Relaxed surfaces of CaMgAl3 (I-4m2)

Miller indices refer to the conventional cell with roughly a = 4.4 Å, c = 11.8 Å. A slab's termination, or an adsorbate's site, needn't be the most stable one. Unless it was free, the lattice is the bulk crystal's, which may come from another functional.

A (112) slab (12 Al, 4 Ca and 4 Mg atoms), relaxed in r2SCAN:
20
Lattice="6.1542 0 0 0 6.6321 0 0 0 24.3806" pbc="T T F"
Al 0.01 3.985 7.605
Mg 1.707 1.843 7.864
Al 4.627 1.944 8.162
Ca 3.105 5.145 8.209
Al 0.003 6.359 8.526
Al 3.011 2.652 10.237
Al 1.506 0.457 10.756
Mg 4.601 0.451 10.758
Ca 6.1 3.793 10.876
Al 3.025 4.919 11.465
Al 6.102 1.207 12.916
Ca 3.022 2.333 13.505
Mg 1.524 5.675 13.623
Al 4.583 5.669 13.624
Al 6.088 3.474 14.144
Al 3.08 6.4 15.854
Ca 0.028 0.981 16.171
Al 1.549 4.182 16.219
Mg 4.784 4.283 16.517
Al 3.087 2.141 16.776

A (112) slab with O added as an adsorbate (12 Al, 4 Ca, 4 Mg and 1 O atoms), relaxed in r2SCAN with the first 10 atoms held:
21
Lattice="6.1542 0 0 0 6.6321 0 0 0 24.3806" pbc="T T F"
Al 0.01 3.985 6.355
Mg 1.707 1.843 6.614
Al 4.627 1.944 6.912
Ca 3.105 5.145 6.959
Al 0.003 6.359 7.276
Al 3.011 2.652 8.987
Al 1.506 0.457 9.506
Mg 4.601 0.451 9.508
Ca 6.1 3.793 9.626
Al 3.025 4.919 10.215
Al 6.082 1.187 11.703
Ca 3.013 2.291 12.203
Al 4.576 5.63 12.349
Mg 1.538 5.669 12.396
Al 6.12 3.464 12.887
Al 3.122 6.205 14.655
Al 1.595 4.087 14.884
Ca 6.101 1.032 15.125
Mg 4.945 4.206 15.464
Al 3.046 2.001 15.624
O 4.658 2.402 16.105

A (112) slab with O added as an adsorbate (12 Al, 4 Ca, 4 Mg and 1 O atoms), relaxed in r2SCAN with the first 10 atoms held:
21
Lattice="6.1542 0 0 0 6.6321 0 0 0 24.3806" pbc="T T F"
Al 0.01 3.985 6.355
Mg 1.707 1.843 6.614
Al 4.627 1.944 6.912
Ca 3.105 5.145 6.959
Al 0.003 6.359 7.276
Al 3.011 2.652 8.987
Al 1.506 0.457 9.506
Mg 4.601 0.451 9.508
Ca 6.1 3.793 9.626
Al 3.025 4.919 10.215
Al 6.084 1.192 11.692
Ca 3.029 2.314 12.224
Mg 1.514 5.649 12.362
Al 4.566 5.644 12.37
Al 6.085 3.459 12.886
Al 3.058 6.312 14.602
Al 1.422 4.173 15.014
Ca 0.103 1.087 15.07
Mg 4.736 4.294 15.197
Al 3.177 2.041 15.702
O 1.535 2.636 15.971
